Relaxed structures: Imma BaPbO3(110) on Fm-3m ZrO2(111)

2 cells of BaPbO3(110) on 6 of ZrO2(111), with [001] along [1-21]; the film is strained by +3.4% and +1.8% in the plane and −2.0% along its normal. The learned potential PET-MAD placed the film on the substrate, for up to three pairs of terminations. DFT then relaxed up to 6 Å on each side of the interface, with the rest of the substrate held and the rest of the film rigid, and the same atoms of each slab alone.

The interface (18 Ba, 138 O, 18 Pb and 42 Zr atoms), relaxed in r2SCAN+rVV10:
216
Lattice="0 6.2226 0 -10.7778 0 0 0 0 56" pbc="T T F"
O -10.775 2.074 6.832
O -7.182 2.074 6.832
O -3.59 2.074 6.832
O -8.979 5.186 6.832
O -5.386 5.186 6.832
O -1.793 5.186 6.832
Zr -8.983 3.103 7.626
Zr -5.391 3.103 7.626
Zr -1.798 3.103 7.626
Zr -7.187 6.214 7.626
Zr -3.594 6.214 7.626
Zr -0.002 6.214 7.626
O -8.979 1.035 8.366
O -5.387 1.035 8.366
O -1.794 1.035 8.366
O -10.776 4.146 8.366
O -7.183 4.146 8.366
O -3.591 4.146 8.366
O -8.981 3.109 9.774
O -5.388 3.109 9.774
O -1.796 3.109 9.774
O -7.184 6.221 9.774
O -3.592 6.221 9.774
O 0.001 6.221 9.774
Zr -8.986 1.035 10.52
Zr -5.393 1.035 10.52
Zr -1.801 1.035 10.52
Zr -7.19 4.146 10.52
Zr -3.597 4.146 10.52
Zr -0.004 4.146 10.52
O -7.184 2.072 11.248
O -3.592 2.072 11.248
O 0.001 2.072 11.248
O -8.981 5.184 11.248
O -5.388 5.184 11.248
O -1.796 5.184 11.248
O -8.982 1.037 12.718
O -5.389 1.037 12.718
O -1.796 1.037 12.718
O -7.185 4.148 12.718
O -3.593 4.148 12.718
O 0 4.148 12.718
Zr -7.185 2.074 13.452
Zr -3.593 2.074 13.452
Zr 0 2.074 13.452
Zr -8.982 5.186 13.452
Zr -5.389 5.186 13.452
Zr -1.796 5.186 13.452
O -7.185 0 14.185
O -3.593 0 14.185
O 0 0 14.185
O -8.982 3.111 14.185
O -5.389 3.111 14.185
O -1.796 3.111 14.185
O -7.185 2.074 15.652
O -3.593 2.074 15.652
O 0 2.074 15.652
O -8.982 5.186 15.652
O -5.389 5.186 15.652
O -1.796 5.186 15.652
Zr -7.185 0 16.385
Zr -3.593 0 16.385
Zr 0 0 16.385
Zr -8.982 3.111 16.385
Zr -5.389 3.111 16.385
Zr -1.796 3.111 16.385
O -8.982 1.037 17.118
O -5.389 1.037 17.118
O -1.796 1.037 17.118
O -7.185 4.148 17.118
O -3.593 4.148 17.118
O 0 4.148 17.118
O -7.185 0 18.585
O -3.593 0 18.585
O 0 0 18.585
O -8.982 3.111 18.585
O -5.389 3.111 18.585
O -1.796 3.111 18.585
Zr -8.982 1.037 19.318
Zr -5.389 1.037 19.318
Zr -1.796 1.037 19.318
Zr -7.185 4.148 19.318
Zr -3.593 4.148 19.318
Zr 0 4.148 19.318
O -7.185 2.074 20.052
O -3.593 2.074 20.052
O 0 2.074 20.052
O -8.982 5.186 20.052
O -5.389 5.186 20.052
O -1.796 5.186 20.052
O -9.022 0.939 21.512
O -5.314 0.976 21.534
O -1.815 1.045 21.491
O -3.604 4.148 21.545
O -0.063 4.192 21.483
O -7.115 4.266 21.556
Zr -1.839 5.196 22.122
Zr -10.758 2.126 22.241
Zr -8.959 5.155 22.203
Zr -3.615 2.047 22.342
Zr -7.213 2.12 22.298
Zr -5.36 5.196 22.309
O -8.989 3.098 22.611
O -5.414 3.025 23.002
O -0.113 6.189 23.021
O -7.146 0.142 23.079
O -1.766 3.143 23.069
O -3.473 6.209 23.099
O -8.9 5.061 24.335
O -10.535 2.151 24.466
O -7.423 2.345 24.541
O -5.397 5.1 24.48
O -3.672 2.1 24.608
Zr -10.554 0.07 25.02
Zr -7.245 0.006 25.187
Zr -3.79 0.069 25.327
Zr -1.729 2.833 25.256
Zr -5.553 3.088 25.317
O -2.891 4.456 25.448
O -1.694 0.636 25.468
Zr -9.021 3.286 25.584
O -0.181 4.371 25.635
O -5.664 1.048 25.851
O -9.002 0.808 26.156
O -7.203 4.42 26.204
O -4.806 3.321 27.212
O -1.498 2.514 27.346
O -3.829 0.041 27.411
O -9.297 3.38 27.563
Ba -1.568 5.128 27.73
Pb -5.154 4.941 28.461
Pb -10.6 2.11 28.619
Ba -3.582 1.867 29.43
O -5.929 0.298 29.667
O -0.999 0.638 29.663
O -3.38 4.568 29.736
Ba -8.663 5.018 29.706
O -6.345 3.693 29.799
O -8.975 1.442 29.862
O -0.315 3.771 29.886
Pb -7.045 1.9 30.799
Pb -1.653 5.045 31.012
O -2.909 0.276 31.948
O -5.255 2.234 32.049
O -8.252 3.393 31.971
Ba -10.631 1.94 32.141
Ba -5.264 5.009 32.079
O -7.622 0.271 32.161
O -10.702 5.479 32.227
O -2.219 3.387 32.273
Pb -3.453 1.905 33.291
Pb -8.842 5.016 33.291
O -4.648 0.402 34.365
O -10.037 3.513 34.365
O -1.652 1.49 34.488
Ba -7.049 1.879 34.499
O -7.041 4.601 34.488
Ba -1.66 4.99 34.499
O -9.444 0.398 34.633
O -4.055 3.51 34.633
Pb -10.644 1.905 35.702
Pb -5.255 5.016 35.702
O -6.455 0.297 36.773
O -1.066 3.408 36.773
Ba -3.465 1.934 36.91
O -8.848 2.318 36.905
Ba -8.854 5.045 36.91
O -3.459 5.43 36.905
O -0.469 0.297 37.041
O -5.857 3.408 37.041
Pb -7.056 1.905 38.113
Pb -1.667 5.016 38.113
O -8.25 0.402 39.187
O -2.862 3.513 39.187
O -5.254 1.49 39.31
Ba -10.652 1.879 39.321
O -10.643 4.601 39.31
Ba -5.263 4.99 39.321
O -2.269 0.398 39.455
O -7.658 3.51 39.455
Pb -3.469 1.905 40.524
Pb -8.858 5.016 40.524
O -10.058 0.297 41.595
O -4.669 3.408 41.595
Ba -7.068 1.934 41.732
O -1.673 2.318 41.727
Ba -1.679 5.045 41.732
O -7.062 5.43 41.727
O -4.071 0.297 41.863
O -9.46 3.408 41.863
Pb -10.659 1.905 42.935
Pb -5.27 5.016 42.935
O -6.508 3.462 43.881
O -1.037 0.409 44.137
O -8.889 1.55 44.131
Ba -3.468 1.847 44.073
O -3.388 4.538 44.057
Ba -8.874 5.049 44.108
O -5.884 0.344 44.335
O -0.477 3.557 44.323
Pb -7.044 2.031 45.339
Pb -1.74 4.939 45.426
O -8.01 3.777 46.286
O -3.072 0.08 46.417
Ba -10.518 1.748 46.403
O -5.159 2.586 46.38
O -7.759 0.671 46.733
O -2.145 3.03 46.687
Ba -5.624 5.192 46.685
O -10.683 5.357 46.672
Pb -3.561 1.836 47.57
Pb -9.169 4.541 47.916
O -9.636 2.671 48.651
O -4.774 0.953 48.888
Ba -7.333 1.552 49.106
O -7.703 5.284 49.109

The strained slab of Imma BaPbO3(110) alone (18 Ba, 54 O and 18 Pb atoms), relaxed in r2SCAN+rVV10:
90
Lattice="0 6.2226 0 -10.7778 0 0 0 0 35.84" pbc="T T F"
Ba -1.388 5.343 6.94
O -1.107 1.637 6.995
O -3.948 5.956 7.154
O -9.876 4.201 7.389
Pb -10.367 2.352 8.139
Pb -5.15 5.074 8.471
O -0.941 0.036 9.333
Ba -3.091 1.72 9.347
O -8.831 1.56 9.383
O -6.555 3.882 9.364
O -5.651 0.596 9.627
Ba -8.977 5.152 9.621
O -3.559 4.345 9.681
O -0.719 3.152 9.76
Pb -6.984 1.965 10.607
Pb -1.677 4.886 10.704
O -2.818 0.347 11.714
O -8.235 3.351 11.723
O -7.69 0.278 11.901
Ba -10.625 1.859 11.922
O -10.604 5.342 11.903
O -5.334 2.358 11.99
Ba -5.256 5.058 11.951
O -2.209 3.443 12.162
Pb -3.449 1.897 13.093
Pb -8.838 5.008 13.093
O -4.644 0.394 14.166
O -10.033 3.505 14.166
O -1.648 1.482 14.29
Ba -7.045 1.871 14.301
O -7.037 4.593 14.29
Ba -1.656 4.982 14.301
O -9.44 0.39 14.435
O -4.051 3.501 14.435
Pb -10.641 1.897 15.504
Pb -5.252 5.008 15.504
O -6.451 0.288 16.574
O -1.062 3.4 16.574
Ba -3.461 1.925 16.711
O -8.844 2.31 16.706
Ba -8.85 5.037 16.711
O -3.456 5.421 16.706
O -0.465 0.288 16.842
O -5.854 3.4 16.842
Pb -7.052 1.897 17.914
Pb -1.663 5.008 17.914
O -8.247 0.394 18.988
O -2.858 3.505 18.988
O -5.251 1.482 19.111
Ba -10.648 1.871 19.122
O -10.639 4.593 19.111
Ba -5.259 4.982 19.122
O -2.265 0.39 19.256
O -7.654 3.501 19.256
Pb -3.465 1.897 20.326
Pb -8.854 5.008 20.326
O -10.054 0.288 21.396
O -4.665 3.4 21.396
Ba -7.064 1.925 21.533
O -1.669 2.31 21.528
Ba -1.675 5.037 21.533
O -7.058 5.421 21.528
O -4.067 0.288 21.664
O -9.456 3.4 21.664
Pb -10.655 1.897 22.736
Pb -5.266 5.008 22.736
O -6.504 3.454 23.683
O -1.033 0.4 23.938
O -8.886 1.542 23.932
Ba -3.465 1.838 23.875
O -3.384 4.53 23.859
Ba -8.87 5.04 23.909
O -5.88 0.336 24.137
O -0.473 3.549 24.124
Pb -7.04 2.022 25.14
Pb -1.736 4.93 25.227
O -8.007 3.769 26.087
O -3.069 0.072 26.218
Ba -10.515 1.74 26.205
O -5.155 2.577 26.182
O -7.755 0.662 26.535
O -2.141 3.022 26.488
Ba -5.62 5.184 26.486
O -10.68 5.348 26.473
Pb -3.557 1.828 27.371
Pb -9.165 4.533 27.717
O -9.632 2.663 28.452
O -4.77 0.945 28.69
Ba -7.33 1.544 28.907
O -7.699 5.275 28.91
